Relaxed structures from a DFT study of these cases:
- RuO4 adsorbed on a full inhibitor layer of 3-hexyne (bound by hexyne → C6H9* + ½ H2; 2.8 per nm²) on bare TiN(100)
- the reaction RuO4 → RuO3* + O* at a full inhibitor layer of 3-hexyne (bound by hexyne → C6H9* + ½ H2; 2.8 per nm²), less one molecule per cell, on bare TiN(100)

They can include metastable forms and reference structures, such as a clean host or a free molecule. Learned potentials proposed many of the starting structures, and made any amorphous part.

A slab (C30H45N80O4RuTi80, net moment 1 μB), relaxed in r2SCAN+rVV10 with the first 80 atoms held:
240
Lattice="13.3585 0 0 0 13.3585 0 0 0 25" pbc="T T F"
N 0 0 6
N 6.679 0 6
Ti 4.676 0.668 6
Ti 11.355 0.668 6
N 2.672 1.336 6
N 9.351 1.336 6
Ti 0.668 2.004 6
Ti 7.347 2.004 6
N 5.343 2.672 6
N 12.023 2.672 6
Ti 3.34 3.34 6
Ti 10.019 3.34 6
N 1.336 4.008 6
N 8.015 4.008 6
Ti 6.011 4.676 6
Ti 12.691 4.676 6
N 4.008 5.343 6
N 10.687 5.343 6
Ti 2.004 6.011 6
Ti 8.683 6.011 6
N 0 6.679 6
N 6.679 6.679 6
Ti 4.676 7.347 6
Ti 11.355 7.347 6
N 2.672 8.015 6
N 9.351 8.015 6
Ti 0.668 8.683 6
Ti 7.347 8.683 6
N 5.343 9.351 6
N 12.023 9.351 6
Ti 3.34 10.019 6
Ti 10.019 10.019 6
N 1.336 10.687 6
N 8.015 10.687 6
Ti 6.011 11.355 6
Ti 12.691 11.355 6
N 4.008 12.023 6
N 10.687 12.023 6
Ti 2.004 12.691 6
Ti 8.683 12.691 6
Ti 0 0 8.112
Ti 6.679 0 8.112
N 4.676 0.668 8.112
N 11.355 0.668 8.112
Ti 2.672 1.336 8.112
Ti 9.351 1.336 8.112
N 0.668 2.004 8.112
N 7.347 2.004 8.112
Ti 5.343 2.672 8.112
Ti 12.023 2.672 8.112
N 3.34 3.34 8.112
N 10.019 3.34 8.112
Ti 1.336 4.008 8.112
Ti 8.015 4.008 8.112
N 6.011 4.676 8.112
N 12.691 4.676 8.112
Ti 4.008 5.343 8.112
Ti 10.687 5.343 8.112
N 2.004 6.011 8.112
N 8.683 6.011 8.112
Ti 0 6.679 8.112
Ti 6.679 6.679 8.112
N 4.676 7.347 8.112
N 11.355 7.347 8.112
Ti 2.672 8.015 8.112
Ti 9.351 8.015 8.112
N 0.668 8.683 8.112
N 7.347 8.683 8.112
Ti 5.343 9.351 8.112
Ti 12.023 9.351 8.112
N 3.34 10.019 8.112
N 10.019 10.019 8.112
Ti 1.336 10.687 8.112
Ti 8.015 10.687 8.112
N 6.011 11.355 8.112
N 12.691 11.355 8.112
Ti 4.008 12.023 8.112
Ti 10.687 12.023 8.112
N 2.004 12.691 8.112
N 8.683 12.691 8.112
Ti 4.703 0.658 10.218
Ti 11.327 0.662 10.249
N 2.671 1.333 10.232
Ti 0.641 2.013 10.217
Ti 7.366 1.975 10.225
N 5.35 2.675 10.233
Ti 10.05 3.338 10.241
Ti 3.345 3.358 10.215
N 1.332 4.019 10.235
N 8.017 4.005 10.237
Ti 5.991 4.707 10.216
Ti 12.658 4.676 10.216
N 4.003 5.351 10.245
Ti 2.033 6.033 10.239
Ti 8.696 6.012 10.248
N 0.005 6.685 10.243
Ti 4.68 7.352 10.249
Ti 11.355 7.359 10.24
Ti 0.657 8.722 10.229
Ti 7.318 8.673 10.242
Ti 3.358 9.989 10.229
Ti 10.034 10.035 10.247
Ti 12.668 11.336 10.229
Ti 6.026 11.355 10.239
N 4.01 12.017 10.237
Ti 1.995 12.661 10.222
Ti 8.683 12.684 10.245
N 6.686 13.351 10.249
N 9.351 1.335 10.264
N 12.023 2.661 10.259
N 10.683 5.351 10.26
N 6.682 6.677 10.257
N 2.663 8.018 10.258
N 9.346 8.021 10.254
N 5.343 9.352 10.254
N 12.018 9.351 10.252
N 1.341 10.692 10.255
N 8.019 10.676 10.255
N 10.684 12.026 10.263
N 13.348 13.354 10.25
Ti 0.002 0.008 12.236
Ti 2.671 1.336 12.209
Ti 5.343 2.667 12.218
Ti 1.338 4.009 12.221
Ti 8.016 4.027 12.219
Ti 13.354 6.687 12.24
Ti 4.016 12.031 12.23
N 0.69 1.999 12.325
N 7.332 2.037 12.294
N 3.33 3.324 12.344
N 10 3.331 12.332
N 6.02 4.646 12.291
N 12.715 4.699 12.287
Ti 9.353 7.987 12.263
N 7.338 8.649 12.292
N 0.641 8.69 12.268
N 3.371 10.022 12.287
N 10.005 9.996 12.27
Ti 7.98 10.674 12.341
N 6.006 11.377 12.316
N 12.722 11.375 12.299
N 2.006 12.712 12.34
N 8.679 12.673 12.332
Ti 6.664 0.001 12.444
N 4.665 0.675 12.365
N 11.36 0.677 12.367
Ti 9.323 1.335 12.369
Ti 12.05 2.691 12.388
Ti 3.994 5.327 12.381
Ti 10.706 5.305 12.425
N 1.995 6.005 12.352
N 8.684 6 12.385
Ti 6.635 6.658 12.388
N 11.358 7.347 12.369
N 4.657 7.369 12.361
Ti 2.655 8.019 12.382
Ti 1.369 10.71 12.401
Ti 5.327 9.36 12.486
Ti 12.043 9.366 12.608
Ti 10.668 12.022 12.607
O 10.741 11.797 14.348
O 12.048 9.565 14.379
H 8.464 8.056 14.546
C 6.721 0.17 14.632
C 4.051 5.169 14.646
H 9.985 9.024 14.591
C 1.889 10.749 14.633
C 12.546 2.874 14.683
C 10.849 4.882 14.719
H 1.064 6.239 14.734
H 0.001 7.689 14.742
C 2.102 8.139 14.673
C 5.606 9.584 14.698
C 7.799 0.831 14.824
H 8.974 2.544 14.809
C 11.702 3.788 14.786
H 7.513 4.45 14.84
H 9.807 4.566 14.781
C 5.141 5.779 14.804
C 6.401 6.316 14.772
C 1.973 9.5 14.775
C 6.818 10.011 14.754
C 8.146 10.175 14.762
C 8.987 1.457 14.915
H 2.119 4.278 14.92
H 3.096 7.746 14.892
H 3.139 12.397 14.904
H 1.049 1.934 14.956
H 3.868 2.485 15.024
H 6.473 7.368 15.049
C 8.973 8.925 14.986
H 8.593 11.143 14.979
H 13.041 0.863 15.149
C 0.945 7.264 15.097
H 1.451 12.756 15.135
H 8.475 5.908 15.18
H 10.922 7.024 15.193
H 4.728 0.459 15.289
H 11.024 0.772 15.296
C 7.506 5.437 15.328
C 0.033 1.88 15.372
C 2.212 12.008 15.354
C 3.053 4.437 15.476
H 5.337 12.198 15.519
C 11.166 6.059 15.64
C 5.614 13.254 15.605
Ru 11.693 10.894 15.734
C 10.077 0.905 15.81
C 3.614 3.081 15.906
H 12.225 6.075 15.887
H 4.644 8.174 15.966
C 4.886 9.242 15.985
H 3.922 9.747 16.001
O 12.839 12.152 16.026
H 9.087 8.704 16.051
H 0.843 7.201 16.188
H 9.789 13.297 16.219
H 2.781 5.028 16.357
H 7.386 5.242 16.399
H 2.889 2.522 16.501
H 4.524 3.209 16.492
H 10.234 1.597 16.643
H 10.617 5.977 16.583
C 0.077 2.054 16.887
C 2.393 11.897 16.864
C 5.961 0.232 17.051
O 10.811 10.305 17.056
H 3.243 11.267 17.127
H 6.211 1.29 17.152
H 0.458 3.042 17.154
H 0.715 1.29 17.334
H 12.438 1.946 17.312
H 6.609 8.993 17.287
C 5.67 9.551 17.254
H 5.92 10.612 17.316
H 1.492 11.488 17.32
H 2.569 12.888 17.289
H 6.827 13.013 17.38
H 5.126 0.009 17.719
H 5.088 9.287 18.14

A slab (C30H45N80O4RuTi80, net moment 1.4 μB), relaxed in r2SCAN+rVV10 with the first 80 atoms held:
240
Lattice="13.3585 0 0 0 13.3585 0 0 0 25" pbc="T T F"
N 0 0 6
N 6.679 0 6
Ti 4.676 0.668 6
Ti 11.355 0.668 6
N 2.672 1.336 6
N 9.351 1.336 6
Ti 0.668 2.004 6
Ti 7.347 2.004 6
N 5.343 2.672 6
N 12.023 2.672 6
Ti 3.34 3.34 6
Ti 10.019 3.34 6
N 1.336 4.008 6
N 8.015 4.008 6
Ti 6.011 4.676 6
Ti 12.691 4.676 6
N 4.008 5.343 6
N 10.687 5.343 6
Ti 2.004 6.011 6
Ti 8.683 6.011 6
N 0 6.679 6
N 6.679 6.679 6
Ti 4.676 7.347 6
Ti 11.355 7.347 6
N 2.672 8.015 6
N 9.351 8.015 6
Ti 0.668 8.683 6
Ti 7.347 8.683 6
N 5.343 9.351 6
N 12.023 9.351 6
Ti 3.34 10.019 6
Ti 10.019 10.019 6
N 1.336 10.687 6
N 8.015 10.687 6
Ti 6.011 11.355 6
Ti 12.691 11.355 6
N 4.008 12.023 6
N 10.687 12.023 6
Ti 2.004 12.691 6
Ti 8.683 12.691 6
Ti 0 0 8.112
Ti 6.679 0 8.112
N 4.676 0.668 8.112
N 11.355 0.668 8.112
Ti 2.672 1.336 8.112
Ti 9.351 1.336 8.112
N 0.668 2.004 8.112
N 7.347 2.004 8.112
Ti 5.343 2.672 8.112
Ti 12.023 2.672 8.112
N 3.34 3.34 8.112
N 10.019 3.34 8.112
Ti 1.336 4.008 8.112
Ti 8.015 4.008 8.112
N 6.011 4.676 8.112
N 12.691 4.676 8.112
Ti 4.008 5.343 8.112
Ti 10.687 5.343 8.112
N 2.004 6.011 8.112
N 8.683 6.011 8.112
Ti 0 6.679 8.112
Ti 6.679 6.679 8.112
N 4.676 7.347 8.112
N 11.355 7.347 8.112
Ti 2.672 8.015 8.112
Ti 9.351 8.015 8.112
N 0.668 8.683 8.112
N 7.347 8.683 8.112
Ti 5.343 9.351 8.112
Ti 12.023 9.351 8.112
N 3.34 10.019 8.112
N 10.019 10.019 8.112
Ti 1.336 10.687 8.112
Ti 8.015 10.687 8.112
N 6.011 11.355 8.112
N 12.691 11.355 8.112
Ti 4.008 12.023 8.112
Ti 10.687 12.023 8.112
N 2.004 12.691 8.112
N 8.683 12.691 8.112
Ti 4.703 0.648 10.221
N 2.67 1.332 10.236
Ti 0.628 1.985 10.222
Ti 7.356 1.982 10.217
N 5.347 2.672 10.232
Ti 10.052 3.335 10.246
Ti 3.345 3.356 10.215
N 1.331 4.003 10.241
N 8.019 4.005 10.238
Ti 5.99 4.704 10.218
Ti 12.662 4.666 10.208
N 4.005 5.348 10.24
Ti 2.035 6.012 10.234
Ti 8.688 6.011 10.243
N 0.008 6.681 10.23
Ti 4.697 7.344 10.24
Ti 11.352 7.354 10.224
N 2.672 8.018 10.246
Ti 0.638 8.726 10.217
Ti 7.315 8.684 10.241
N 12.018 9.357 10.247
Ti 3.368 10.008 10.235
Ti 10.04 10.041 10.242
Ti 6.031 11.361 10.235
N 4.002 12.021 10.244
N 10.682 12.027 10.247
Ti 1.961 12.671 10.225
Ti 8.682 12.688 10.248
N 6.688 13.354 10.249
Ti 11.354 0.653 10.261
N 9.357 1.336 10.267
N 12.022 2.661 10.266
N 10.683 5.349 10.252
N 6.688 6.678 10.253
N 9.343 8.023 10.252
N 5.344 9.355 10.251
N 1.336 10.688 10.256
N 8.021 10.679 10.255
Ti 12.669 11.364 10.263
N 13.348 13.353 10.261
Ti 2.68 1.338 12.209
Ti 5.346 2.668 12.219
Ti 1.34 4.018 12.227
Ti 8.018 4.033 12.222
Ti 0.006 6.685 12.21
Ti 2.696 7.999 12.25
Ti 9.34 7.994 12.247
Ti 4.018 12.026 12.241
N 11.334 0.706 12.324
N 0.693 2.004 12.337
N 7.335 2.041 12.284
N 6.022 4.647 12.295
N 12.718 4.702 12.264
N 11.356 7.347 12.333
N 4.668 7.366 12.343
N 0.676 8.66 12.283
N 7.35 8.655 12.313
N 9.994 9.989 12.285
Ti 1.375 10.636 12.334
N 12.701 11.341 12.336
N 6.005 11.382 12.317
N 2.023 12.695 12.304
N 8.666 12.683 12.335
N 4.662 0.674 12.362
Ti 9.313 1.361 12.361
Ti 12.047 2.695 12.439
N 3.334 3.323 12.352
N 10.002 3.342 12.358
Ti 3.994 5.318 12.388
Ti 10.703 5.309 12.382
N 1.995 6.01 12.371
N 8.685 6.004 12.377
Ti 6.636 6.664 12.385
N 3.349 10.02 12.352
Ti 7.973 10.674 12.35
Ti 6.663 0.005 12.452
Ti 5.331 9.363 12.462
Ti 0.021 0.034 12.589
Ti 12.016 9.308 12.602
Ti 10.625 12.028 12.658
O 12.156 9.521 14.336
O 10.752 11.917 14.348
O 13.3 13.146 14.327
H 1.782 7.457 14.461
C 6.736 0.28 14.627
C 4.067 5.234 14.63
C 12.469 3.034 14.679
C 11.019 5.216 14.746
H 8.796 8.317 14.67
C 5.587 9.567 14.666
C 7.837 0.908 14.834
H 9.017 2.619 14.809
C 11.707 4.038 14.781
C 5.173 5.823 14.796
C 6.425 6.362 14.784
C 6.77 10.053 14.782
C 8.076 10.357 14.81
Ru 12.734 11.346 14.833
H 2.182 12.793 14.797
C 9.019 1.533 14.938
H 7.67 4.574 14.877
H 12.748 6.532 14.864
C 1.579 9.515 14.911
H 10.083 9.551 14.915
C 1.379 10.811 14.869
H 3.419 11.523 14.887
H 9.975 5.134 15.036
H 6.486 7.434 14.978
H 11.219 7.372 15.045
H 8.395 11.384 14.984
H 2.695 3.698 15.1
H 4.698 0.489 15.202
H 11.07 0.858 15.179
C 1.659 8.242 15.213
C 9.065 9.265 15.167
H 0.947 2.187 15.302
H 8.48 6.093 15.307
C 11.736 6.445 15.283
C 2.429 11.836 15.255
C 7.547 5.542 15.383
C 3.009 4.667 15.51
H 2.116 5.303 15.456
C 5.628 0.087 15.626
H 4.377 8.136 15.649
C 13.296 2.331 15.708
H 5.452 12.368 15.733
C 10.161 0.982 15.763
C 4.747 9.147 15.843
H 12.928 1.318 15.861
H 3.847 9.76 15.882
H 9.912 0.007 16.175
H 9.033 9.044 16.239
H 7.375 5.314 16.441
H 11.857 6.391 16.37
O 12.561 11.394 16.53
H 10.374 1.675 16.582
C 1.614 7.783 16.646
H 0.91 6.957 16.771
C 2.47 12.01 16.773
H 6.076 1.79 16.886
H 0.362 4.104 16.891
C 5.909 0.715 16.986
C 13.344 3.088 17.03
H 4.303 3.8 17.008
C 3.461 4.493 16.958
H 2.597 7.431 16.975
H 3.18 12.792 17.047
H 1.482 12.286 17.142
H 6.343 8.542 17.184
C 5.471 9.201 17.183
H 1.304 8.6 17.297
H 2.767 11.085 17.274
H 6.809 0.283 17.427
H 3.791 5.447 17.373
H 5.821 10.213 17.397
H 12.344 3.163 17.461
H 2.657 4.103 17.582
H 5.081 0.561 17.681
H 0.627 2.575 17.751
H 4.81 8.892 17.997

A slab (C30H45N80O4RuTi80, net moment 1.4 μB), relaxed in r2SCAN+rVV10 with the first 80 atoms held:
240
Lattice="13.3585 0 0 0 13.3585 0 0 0 25" pbc="T T F"
N 0 0 6
N 6.679 0 6
Ti 4.676 0.668 6
Ti 11.355 0.668 6
N 2.672 1.336 6
N 9.351 1.336 6
Ti 0.668 2.004 6
Ti 7.347 2.004 6
N 5.343 2.672 6
N 12.023 2.672 6
Ti 3.34 3.34 6
Ti 10.019 3.34 6
N 1.336 4.008 6
N 8.015 4.008 6
Ti 6.011 4.676 6
Ti 12.691 4.676 6
N 4.008 5.343 6
N 10.687 5.343 6
Ti 2.004 6.011 6
Ti 8.683 6.011 6
N 0 6.679 6
N 6.679 6.679 6
Ti 4.676 7.347 6
Ti 11.355 7.347 6
N 2.672 8.015 6
N 9.351 8.015 6
Ti 0.668 8.683 6
Ti 7.347 8.683 6
N 5.343 9.351 6
N 12.023 9.351 6
Ti 3.34 10.019 6
Ti 10.019 10.019 6
N 1.336 10.687 6
N 8.015 10.687 6
Ti 6.011 11.355 6
Ti 12.691 11.355 6
N 4.008 12.023 6
N 10.687 12.023 6
Ti 2.004 12.691 6
Ti 8.683 12.691 6
Ti 0 0 8.112
Ti 6.679 0 8.112
N 4.676 0.668 8.112
N 11.355 0.668 8.112
Ti 2.672 1.336 8.112
Ti 9.351 1.336 8.112
N 0.668 2.004 8.112
N 7.347 2.004 8.112
Ti 5.343 2.672 8.112
Ti 12.023 2.672 8.112
N 3.34 3.34 8.112
N 10.019 3.34 8.112
Ti 1.336 4.008 8.112
Ti 8.015 4.008 8.112
N 6.011 4.676 8.112
N 12.691 4.676 8.112
Ti 4.008 5.343 8.112
Ti 10.687 5.343 8.112
N 2.004 6.011 8.112
N 8.683 6.011 8.112
Ti 0 6.679 8.112
Ti 6.679 6.679 8.112
N 4.676 7.347 8.112
N 11.355 7.347 8.112
Ti 2.672 8.015 8.112
Ti 9.351 8.015 8.112
N 0.668 8.683 8.112
N 7.347 8.683 8.112
Ti 5.343 9.351 8.112
Ti 12.023 9.351 8.112
N 3.34 10.019 8.112
N 10.019 10.019 8.112
Ti 1.336 10.687 8.112
Ti 8.015 10.687 8.112
N 6.011 11.355 8.112
N 12.691 11.355 8.112
Ti 4.008 12.023 8.112
Ti 10.687 12.023 8.112
N 2.004 12.691 8.112
N 8.683 12.691 8.112
Ti 4.703 0.648 10.222
N 2.67 1.332 10.235
Ti 0.628 1.985 10.222
Ti 7.355 1.981 10.219
N 5.347 2.672 10.232
Ti 10.051 3.334 10.247
Ti 3.345 3.356 10.215
N 1.331 4.004 10.24
N 8.019 4.005 10.238
Ti 5.991 4.704 10.218
Ti 12.662 4.666 10.208
N 4.006 5.348 10.241
Ti 2.035 6.013 10.232
Ti 8.688 6.011 10.242
N 0.008 6.681 10.23
Ti 4.698 7.345 10.239
Ti 11.352 7.354 10.224
N 2.673 8.018 10.245
Ti 0.638 8.726 10.216
Ti 7.315 8.684 10.24
N 12.018 9.357 10.247
Ti 3.368 10.008 10.235
Ti 10.04 10.041 10.242
Ti 6.031 11.361 10.235
N 4.002 12.021 10.245
N 10.682 12.027 10.246
Ti 1.961 12.672 10.226
Ti 8.683 12.689 10.249
N 6.688 13.354 10.25
Ti 11.354 0.653 10.262
N 9.357 1.336 10.267
N 12.022 2.662 10.266
N 10.682 5.349 10.252
N 6.688 6.678 10.252
N 9.343 8.023 10.252
N 5.344 9.355 10.251
N 1.336 10.688 10.256
N 8.021 10.679 10.255
Ti 12.669 11.364 10.262
N 13.348 13.353 10.261
Ti 2.679 1.339 12.209
Ti 5.345 2.667 12.22
Ti 1.34 4.019 12.225
Ti 8.018 4.034 12.223
Ti 0.006 6.685 12.211
Ti 2.696 7.998 12.249
Ti 9.341 7.994 12.247
Ti 4.018 12.027 12.242
N 11.334 0.706 12.325
N 0.693 2.005 12.338
N 7.333 2.04 12.288
N 3.333 3.324 12.347
N 6.022 4.647 12.296
N 12.718 4.703 12.264
N 11.356 7.347 12.333
N 4.668 7.366 12.343
N 0.677 8.66 12.282
N 7.351 8.654 12.312
N 9.995 9.989 12.285
Ti 1.374 10.636 12.333
Ti 7.974 10.673 12.35
N 12.701 11.341 12.335
N 6.005 11.382 12.318
N 2.023 12.695 12.304
N 8.667 12.682 12.333
N 4.661 0.675 12.368
Ti 9.313 1.361 12.364
Ti 12.046 2.695 12.438
N 10.002 3.343 12.359
Ti 3.999 5.318 12.383
Ti 10.703 5.31 12.383
N 1.996 6.01 12.368
N 8.684 6.004 12.377
Ti 6.635 6.666 12.387
N 3.349 10.02 12.353
Ti 6.664 0.005 12.453
Ti 5.331 9.364 12.463
Ti 0.02 0.033 12.591
Ti 12.018 9.307 12.6
Ti 10.626 12.027 12.659
O 12.16 9.519 14.335
O 10.754 11.913 14.348
O 13.3 13.142 14.328
H 1.819 7.453 14.459
C 6.757 0.24 14.631
C 4.056 5.224 14.638
C 12.467 3.036 14.679
C 11.02 5.22 14.747
H 8.802 8.302 14.664
C 5.592 9.565 14.665
C 7.843 0.893 14.835
H 8.998 2.623 14.827
C 11.706 4.041 14.783
C 5.153 5.827 14.797
C 6.408 6.367 14.771
C 6.78 10.041 14.778
C 8.086 10.343 14.808
Ru 12.736 11.342 14.836
H 2.176 12.789 14.787
C 9.017 1.536 14.936
H 7.629 4.56 14.863
H 12.754 6.53 14.858
C 1.587 9.51 14.915
H 10.091 9.534 14.91
C 1.38 10.805 14.875
H 3.417 11.524 14.887
H 3.72 2.539 14.998
H 2.083 4.45 14.958
H 9.977 5.141 15.044
H 6.474 7.433 14.993
H 11.227 7.376 15.044
H 8.406 11.37 14.983
H 11.074 0.866 15.156
C 1.677 8.236 15.211
C 9.073 9.249 15.162
H 4.748 0.428 15.305
H 0.938 2.153 15.263
H 8.465 6.072 15.275
C 11.743 6.448 15.279
C 2.426 11.836 15.253
C 7.525 5.533 15.365
C 3.042 4.54 15.487
H 5.482 12.241 15.635
C 5.681 13.318 15.643
C 10.171 0.987 15.748
C 13.304 2.33 15.696
H 4.386 8.148 15.674
H 12.913 1.329 15.875
C 3.541 3.151 15.888
C 4.756 9.164 15.851
H 3.855 9.775 15.883
H 9.929 0.012 16.163
H 9.042 9.026 16.234
H 4.484 3.229 16.431
H 2.835 5.128 16.387
H 7.363 5.314 16.426
H 11.868 6.394 16.366
H 2.817 2.635 16.52
O 12.568 11.391 16.534
H 10.389 1.681 16.565
C 1.613 7.763 16.639
H 0.947 6.902 16.733
C 2.468 12.027 16.769
H 0.474 4.097 16.851
C 0.049 3.102 17.007
H 2.602 7.457 16.996
H 3.166 12.824 17.031
C 6.031 0.417 17.054
H 6.23 1.49 17.077
H 1.476 12.293 17.137
H 6.359 8.586 17.197
C 5.483 9.241 17.188
H 1.245 8.559 17.286
H 2.781 11.113 17.28
H 12.418 3.232 17.45
H 5.831 10.258 17.384
H 6.932 13.267 17.404
H 0.672 2.569 17.728
H 5.224 0.202 17.758
H 4.827 8.944 18.009

A slab (C24H36N80O4RuTi80), relaxed in r2SCAN+rVV10 with the first 80 atoms held:
225
Lattice="13.3585 0 0 0 13.3585 0 0 0 25" pbc="T T F"
N 0 0 6
N 6.679 0 6
Ti 4.676 0.668 6
Ti 11.355 0.668 6
N 2.672 1.336 6
N 9.351 1.336 6
Ti 0.668 2.004 6
Ti 7.347 2.004 6
N 5.343 2.672 6
N 12.023 2.672 6
Ti 3.34 3.34 6
Ti 10.019 3.34 6
N 1.336 4.008 6
N 8.015 4.008 6
Ti 6.011 4.676 6
Ti 12.691 4.676 6
N 4.008 5.343 6
N 10.687 5.343 6
Ti 2.004 6.011 6
Ti 8.683 6.011 6
N 0 6.679 6
N 6.679 6.679 6
Ti 4.676 7.347 6
Ti 11.355 7.347 6
N 2.672 8.015 6
N 9.351 8.015 6
Ti 0.668 8.683 6
Ti 7.347 8.683 6
N 5.343 9.351 6
N 12.023 9.351 6
Ti 3.34 10.019 6
Ti 10.019 10.019 6
N 1.336 10.687 6
N 8.015 10.687 6
Ti 6.011 11.355 6
Ti 12.691 11.355 6
N 4.008 12.023 6
N 10.687 12.023 6
Ti 2.004 12.691 6
Ti 8.683 12.691 6
Ti 0 0 8.112
Ti 6.679 0 8.112
N 4.676 0.668 8.112
N 11.355 0.668 8.112
Ti 2.672 1.336 8.112
Ti 9.351 1.336 8.112
N 0.668 2.004 8.112
N 7.347 2.004 8.112
Ti 5.343 2.672 8.112
Ti 12.023 2.672 8.112
N 3.34 3.34 8.112
N 10.019 3.34 8.112
Ti 1.336 4.008 8.112
Ti 8.015 4.008 8.112
N 6.011 4.676 8.112
N 12.691 4.676 8.112
Ti 4.008 5.343 8.112
Ti 10.687 5.343 8.112
N 2.004 6.011 8.112
N 8.683 6.011 8.112
Ti 0 6.679 8.112
Ti 6.679 6.679 8.112
N 4.676 7.347 8.112
N 11.355 7.347 8.112
Ti 2.672 8.015 8.112
Ti 9.351 8.015 8.112
N 0.668 8.683 8.112
N 7.347 8.683 8.112
Ti 5.343 9.351 8.112
Ti 12.023 9.351 8.112
N 3.34 10.019 8.112
N 10.019 10.019 8.112
Ti 1.336 10.687 8.112
Ti 8.015 10.687 8.112
N 6.011 11.355 8.112
N 12.691 11.355 8.112
Ti 4.008 12.023 8.112
Ti 10.687 12.023 8.112
N 2.004 12.691 8.112
N 8.683 12.691 8.112
N 13.35 0 10.242
Ti 4.704 0.654 10.217
N 2.67 1.33 10.241
Ti 0.63 1.985 10.225
Ti 7.359 1.985 10.216
N 5.348 2.673 10.232
Ti 10.052 3.332 10.246
Ti 3.347 3.362 10.216
N 1.329 4.001 10.243
N 8.018 4.006 10.238
Ti 5.987 4.703 10.222
Ti 12.66 4.662 10.21
N 4.004 5.35 10.24
Ti 2.031 6.007 10.233
Ti 8.687 6.009 10.244
N 0.009 6.685 10.241
Ti 4.702 7.342 10.231
Ti 11.354 7.357 10.231
N 2.668 8.017 10.245
Ti 0.639 8.747 10.207
Ti 7.324 8.684 10.237
N 5.336 9.357 10.247
N 12.016 9.353 10.231
Ti 3.342 10.018 10.227
Ti 10.047 10.043 10.246
N 1.336 10.688 10.231
Ti 6.037 11.356 10.223
N 4.003 12.024 10.241
N 10.682 12.027 10.245
Ti 1.948 12.657 10.211
Ti 8.684 12.687 10.248
N 6.689 13.354 10.247
Ti 11.361 0.647 10.267
N 9.36 1.333 10.272
N 12.023 2.658 10.269
N 10.683 5.349 10.254
N 6.688 6.679 10.253
N 9.346 8.023 10.254
N 8.026 10.679 10.26
Ti 12.687 11.354 10.303
Ti 2.69 1.345 12.21
Ti 5.345 2.669 12.222
Ti 1.344 4.019 12.231
Ti 8.015 4.033 12.222
Ti 0.004 6.67 12.216
Ti 2.684 8.001 12.23
Ti 9.338 7.995 12.25
Ti 4.022 12.031 12.222
N 4.661 0.674 12.346
N 0.694 2.001 12.342
N 7.334 2.04 12.282
N 6.02 4.649 12.308
N 12.716 4.704 12.272
N 11.356 7.336 12.331
N 4.665 7.373 12.326
N 0.69 8.647 12.286
N 7.345 8.656 12.319
N 3.348 10.018 12.327
N 9.996 9.986 12.304
N 6.005 11.383 12.3
N 12.681 11.37 12.298
N 2.043 12.703 12.303
Ti 6.665 0.007 12.421
N 11.337 0.699 12.351
Ti 9.312 1.36 12.372
Ti 12.043 2.7 12.441
N 3.335 3.326 12.359
N 9.997 3.337 12.356
Ti 3.992 5.319 12.395
Ti 10.697 5.307 12.391
N 1.993 6.02 12.371
N 8.682 6.003 12.381
Ti 6.634 6.665 12.385
Ti 5.346 9.361 12.42
Ti 7.966 10.669 12.369
N 8.675 12.679 12.354
Ti 0.035 0.055 12.665
Ti 12.032 9.301 12.669
Ti 1.382 10.662 12.675
Ti 10.612 12.027 12.667
Ru 12.795 11.18 14.267
O 12.123 9.287 14.424
O 1.364 10.601 14.431
O 10.844 11.837 14.372
O 0.036 13.138 14.377
C 6.634 0.256 14.614
C 4.015 5.346 14.63
C 5.383 9.62 14.624
C 12.451 3.03 14.673
C 10.939 5.168 14.749
H 8.702 8.343 14.676
C 7.725 0.88 14.845
H 8.919 2.581 14.791
C 11.66 4.011 14.778
C 5.143 5.895 14.8
C 6.395 6.429 14.8
C 6.571 10.041 14.808
C 7.892 10.353 14.794
C 8.925 1.493 14.911
H 4.399 1.89 14.866
H 7.624 4.64 14.962
H 9.888 5.045 15
H 12.62 6.536 14.97
H 6.441 7.507 14.968
H 9.919 9.617 14.994
H 8.175 11.388 14.991
H 4.712 12.735 14.992
H 11.062 7.322 15.092
H 10.987 0.851 15.19
H 3.862 8.292 15.243
C 8.9 9.293 15.2
H 0.939 2.199 15.283
H 2.621 3.912 15.324
H 2.01 5.548 15.268
H 8.455 6.164 15.332
C 11.595 6.407 15.339
H 3.405 9.969 15.303
C 7.514 5.628 15.431
C 5.417 0.066 15.475
C 2.896 4.955 15.532
C 4.236 9.288 15.52
C 13.291 2.338 15.697
C 10.061 0.946 15.753
C 4.709 1.384 15.788
H 12.934 1.32 15.85
H 9.816 13.316 16.135
H 5.375 2.063 16.325
H 8.827 9.052 16.266
H 3.813 1.218 16.392
H 11.665 6.335 16.43
H 5.71 12.934 16.41
H 7.342 5.446 16.497
H 10.243 1.621 16.595
H 0.322 4.131 16.855
C 13.345 3.104 17.013
C 3.228 5.128 17.012
C 4.581 9.311 17.005
H 3.481 6.169 17.224
H 5.36 8.579 17.235
H 4.09 4.513 17.28
H 4.952 10.296 17.296
H 12.354 3.148 17.47
H 2.39 4.84 17.647
H 3.703 9.084 17.613
H 0.667 2.623 17.719
